Relaxed structures: Fm-3m KF(100) on P4/nmm SrTiN2(001)

1 cell of KF(100) on 1 of SrTiN2(001), with [01-1] along [100]; the film is strained by +3.9% and +3.9% in the plane and −1.2% along its normal. The learned potential PET-MAD placed the film on the substrate, for up to three pairs of terminations. DFT then relaxed up to 6 Å on each side of the interface, with the rest of the substrate held and the rest of the film rigid, and the same atoms of each slab alone.

The strained slab of Fm-3m KF(100) alone (7 F and 7 K atoms), relaxed in r2SCAN+rVV10:
14
Lattice="3.877 0 0 0 3.877 0 0 0 28.8" pbc="T T F"
K 3.861 1.937 6.57
F 1.922 3.872 6.589
F 3.86 1.931 9.177
K 1.923 3.864 9.186
K 3.863 1.929 11.798
F 1.925 3.868 11.798
F 3.863 1.929 14.403
K 1.925 3.868 14.403
K 3.863 1.929 17.009
F 1.925 3.868 17.009
F 3.861 1.931 19.633
K 1.935 3.876 19.62
K 3.863 1.929 22.23
F 1.925 3.866 22.211
